Relaxed structures from a DFT study of the CsCl-type NiAl(110) / 6.9 O atoms per nm² / CsCl-type NiAl(110) junction

They can include metastable forms and reference structures, such as a clean host or a free molecule. Learned potentials proposed many of the starting structures, and made any amorphous part.

One of the parted halves (Al25Ni26), relaxed in r2SCAN with the first 20 atoms held:
51
Lattice="7.0148 0 0 2.3382 8.267 0 0 0 34" pbc="T T F"
Al 3.997 0.503 24.679
Ni 6.335 1.33 24.679
Al 1.659 2.157 24.679
Ni 3.997 2.984 24.679
Al 6.335 3.81 24.679
Ni 1.659 4.637 24.679
Al 3.997 5.464 24.679
Ni 6.335 6.29 24.679
Al 8.674 7.117 24.679
Ni 3.997 7.944 24.679
Al 0.49 0.503 26.704
Ni 2.828 1.33 26.704
Al 5.166 2.157 26.704
Ni 7.504 2.984 26.704
Al 2.828 3.81 26.704
Ni 5.166 4.637 26.704
Al 7.504 5.464 26.704
Ni 2.828 6.29 26.704
Al 5.166 7.117 26.704
Ni 7.504 7.944 26.704
Al 8.394 6.69 17.034
Al 5.157 2.206 18.543
Al 2.756 3.884 18.54
Al 5.295 7.09 18.534
Al 0.536 0.551 18.55
Ni 2.841 1.367 18.723
Ni 7.499 2.979 18.725
Ni 5.14 4.631 18.726
Ni 7.49 5.442 18.702
Ni 2.977 6.323 18.685
Ni 7.5 8.061 18.693
Ni 6.331 1.332 20.644
Al 1.658 2.165 20.641
Al 6.353 3.839 20.619
Al 8.675 7.102 20.576
Ni 4.012 7.938 20.628
Al 3.988 0.533 20.658
Ni 3.988 3.006 20.656
Ni 1.687 4.647 20.683
Al 4.024 5.465 20.663
Ni 6.348 6.324 20.685
Al 0.494 0.505 22.646
Ni 7.523 7.946 22.646
Ni 2.824 1.341 22.673
Al 5.168 2.163 22.657
Ni 7.5 2.988 22.657
Al 2.83 3.816 22.67
Ni 5.18 4.637 22.666
Al 7.511 5.47 22.671
Ni 2.825 6.302 22.651
Al 5.172 7.127 22.665

One of the parted halves (Al32Ni32O4), relaxed in r2SCAN with the first 20 atoms held:
68
Lattice="7.0148 0 0 2.3382 8.267 0 0 0 34" pbc="T T F"
Al 3.997 0.503 24.679
Ni 6.335 1.33 24.679
Al 1.659 2.157 24.679
Ni 3.997 2.984 24.679
Al 6.335 3.81 24.679
Ni 1.659 4.637 24.679
Al 3.997 5.464 24.679
Ni 6.335 6.29 24.679
Al 8.674 7.117 24.679
Ni 3.997 7.944 24.679
Al 0.49 0.503 26.704
Ni 2.828 1.33 26.704
Al 5.166 2.157 26.704
Ni 7.504 2.984 26.704
Al 2.828 3.81 26.704
Ni 5.166 4.637 26.704
Al 7.504 5.464 26.704
Ni 2.828 6.29 26.704
Al 5.166 7.117 26.704
Ni 7.504 7.944 26.704
O 6.701 0.854 13.727
Al 5.281 1.634 14.36
Ni 2.975 2.005 14.799
Al 6.683 5.46 14.842
Al 0.967 0.624 14.906
Ni 7.234 3.021 14.855
Ni 4.878 3.936 15.054
Al 2.323 4.203 15.308
O 8.358 5.752 15.356
O 5.946 6.934 15.606
O 3.326 7.255 15.615
Al 4.47 6.009 16.246
Al 3.831 0.348 16.376
Al 8.787 7.036 16.566
Ni 6.126 1.329 16.713
Ni 1.544 2.205 16.713
Ni 3.918 2.877 16.847
Al 6.422 3.738 16.907
Al 0.599 0.527 18.507
Al 2.589 3.886 18.503
Ni 4.936 4.695 18.536
Ni 7.605 7.959 18.496
Ni 2.915 1.259 18.581
Ni 7.455 5.429 18.62
Ni 2.856 6.327 18.647
Al 5.14 2.16 18.737
Al 5.296 7.061 18.705
Ni 7.457 2.899 18.815
Al 4.023 0.498 20.63
Ni 6.371 1.311 20.646
Ni 3.938 3.024 20.624
Al 6.289 3.873 20.595
Al 8.654 7.092 20.573
Ni 4.008 7.935 20.612
Al 1.69 2.122 20.662
Ni 1.638 4.607 20.671
Al 3.98 5.468 20.652
Ni 6.359 6.289 20.709
Al 5.159 2.162 22.639
Ni 7.528 7.959 22.642
Al 0.5 0.495 22.658
Ni 2.834 1.322 22.672
Ni 7.485 2.983 22.659
Al 2.816 3.811 22.668
Ni 5.16 4.629 22.668
Al 7.506 5.463 22.679
Ni 2.817 6.292 22.661
Al 5.169 7.117 22.659

One of the parted halves (Al20Ni20O), relaxed in r2SCAN with the first 20 atoms held:
41
Lattice="7.0148 0 0 2.3382 8.267 0 0 0 34" pbc="T T F"
Ni 3.507 0 6.5
Al 5.846 0.827 6.5
Ni 1.169 1.653 6.5
Al 3.507 2.48 6.5
Ni 5.846 3.307 6.5
Al 1.169 4.133 6.5
Ni 3.507 4.96 6.5
Al 5.846 5.787 6.5
Ni 8.184 6.614 6.5
Al 3.507 7.44 6.5
Ni 0 0 8.525
Al 2.338 0.827 8.525
Ni 4.676 1.653 8.525
Al 7.015 2.48 8.525
Ni 2.338 3.307 8.525
Al 4.676 4.133 8.525
Ni 7.015 4.96 8.525
Al 2.338 5.787 8.525
Ni 4.676 6.614 8.525
Al 7.015 7.44 8.525
Ni 1.118 1.651 10.545
Ni 5.845 3.313 10.505
Al 8.174 4.13 10.514
Ni 3.52 4.92 10.544
Al 5.847 5.789 10.531
Ni 8.209 6.607 10.503
Al 3.516 7.422 10.523
Ni 3.5 0.021 10.562
Al 5.825 0.82 10.554
Al 3.494 2.466 10.556
Ni 2.261 3.304 12.428
Ni 7.048 4.988 12.394
Ni 2.346 8.197 12.416
Ni 4.565 1.521 12.503
Ni 4.659 6.568 12.455
Al 6.997 7.379 12.628
Al 2.265 0.784 12.651
Al 6.995 2.464 12.723
Al 4.665 4.126 12.72
Al 2.334 5.753 12.663
O 5.49 2.823 13.643

One of the parted halves (Al32Ni32O3), relaxed in r2SCAN with the first 20 atoms held:
67
Lattice="7.0148 0 0 2.3382 8.267 0 0 0 34" pbc="T T F"
Al 3.997 0.503 24.679
Ni 6.335 1.33 24.679
Al 1.659 2.157 24.679
Ni 3.997 2.984 24.679
Al 6.335 3.81 24.679
Ni 1.659 4.637 24.679
Al 3.997 5.464 24.679
Ni 6.335 6.29 24.679
Al 8.674 7.117 24.679
Ni 3.997 7.944 24.679
Al 0.49 0.503 26.704
Ni 2.828 1.33 26.704
Al 5.166 2.157 26.704
Ni 7.504 2.984 26.704
Al 2.828 3.81 26.704
Ni 5.166 4.637 26.704
Al 7.504 5.464 26.704
Ni 2.828 6.29 26.704
Al 5.166 7.117 26.704
Ni 7.504 7.944 26.704
Al 5.208 1.708 14.471
Ni 2.887 1.98 14.798
Ni 7.235 2.878 14.814
Al 6.664 5.451 14.839
Ni 4.866 3.982 15.006
Al 0.995 0.631 15.174
Al 2.341 4.192 15.262
O 8.353 5.724 15.304
O 5.956 6.917 15.643
O 3.335 7.192 15.65
Al 4.491 5.962 16.287
Al 3.847 0.33 16.382
Ni 6.135 1.246 16.633
Al 8.758 6.994 16.556
Ni 1.541 2.316 16.771
Ni 3.933 2.847 16.818
Al 6.373 3.689 16.873
Al 0.583 0.534 18.514
Al 2.612 3.89 18.509
Ni 4.949 4.687 18.544
Ni 7.6 7.943 18.509
Ni 2.91 1.256 18.578
Ni 7.464 5.422 18.6
Al 5.153 2.136 18.711
Ni 2.854 6.323 18.653
Al 5.287 7.06 18.715
Ni 7.451 2.919 18.819
Al 4.023 0.498 20.629
Ni 3.944 3.014 20.616
Al 6.287 3.87 20.601
Al 8.658 7.095 20.58
Ni 4.003 7.94 20.614
Ni 6.367 1.318 20.652
Al 1.688 2.126 20.658
Ni 1.64 4.613 20.674
Al 3.982 5.466 20.655
Ni 6.368 6.286 20.701
Al 5.159 2.165 22.641
Ni 7.527 7.96 22.646
Al 0.5 0.497 22.659
Ni 2.835 1.324 22.669
Ni 7.488 2.986 22.659
Al 2.82 3.811 22.664
Ni 5.163 4.633 22.672
Al 7.509 5.465 22.679
Ni 2.822 6.293 22.664
Al 5.172 7.118 22.655

One of the parted halves (Al32Ni32O4), relaxed in r2SCAN with the first 20 atoms held:
68
Lattice="7.0148 0 0 2.3382 8.267 0 0 0 34" pbc="T T F"
Al 3.997 0.503 24.679
Ni 6.335 1.33 24.679
Al 1.659 2.157 24.679
Ni 3.997 2.984 24.679
Al 6.335 3.81 24.679
Ni 1.659 4.637 24.679
Al 3.997 5.464 24.679
Ni 6.335 6.29 24.679
Al 8.674 7.117 24.679
Ni 3.997 7.944 24.679
Al 0.49 0.503 26.704
Ni 2.828 1.33 26.704
Al 5.166 2.157 26.704
Ni 7.504 2.984 26.704
Al 2.828 3.81 26.704
Ni 5.166 4.637 26.704
Al 7.504 5.464 26.704
Ni 2.828 6.29 26.704
Al 5.166 7.117 26.704
Ni 7.504 7.944 26.704
O 0.163 0.438 14.117
Al 5.465 0.43 14.5
Al 6.024 5.828 14.681
Ni 3.571 1.841 14.841
Ni 7.428 2.608 14.826
Al 1.73 0.295 14.896
Ni 5.232 3.646 14.921
O 7.376 6.957 14.926
Al 2.354 3.832 15.178
O 4.663 6.868 15.29
O 2.405 5.542 15.642
Al 4.002 5.606 16.486
Al 8.206 6.516 16.55
Ni 6.22 1.463 16.702
Ni 1.738 2.019 16.704
Al 3.894 0.718 16.774
Al 6.651 3.902 16.768
Ni 4.086 3.124 16.882
Al 0.606 0.471 18.407
Al 2.621 3.9 18.542
Ni 7.464 5.414 18.535
Ni 7.601 7.94 18.452
Ni 5.019 4.697 18.609
Ni 2.888 6.342 18.64
Al 5.279 7.091 18.642
Al 5.196 2.169 18.737
Ni 7.505 2.863 18.74
Ni 2.865 1.384 18.776
Al 4.036 0.48 20.649
Ni 6.384 1.285 20.632
Ni 3.957 3.013 20.644
Al 6.329 3.841 20.594
Ni 1.633 4.648 20.65
Ni 6.327 6.262 20.647
Al 8.643 7.091 20.56
Ni 4.006 7.954 20.605
Al 1.658 2.16 20.707
Al 3.976 5.474 20.657
Al 5.169 2.151 22.638
Al 5.167 7.108 22.647
Ni 7.523 7.944 22.647
Al 0.499 0.493 22.659
Ni 2.838 1.318 22.681
Ni 7.484 2.989 22.683
Al 2.812 3.817 22.665
Ni 5.153 4.61 22.664
Al 7.494 5.464 22.662
Ni 2.811 6.298 22.66
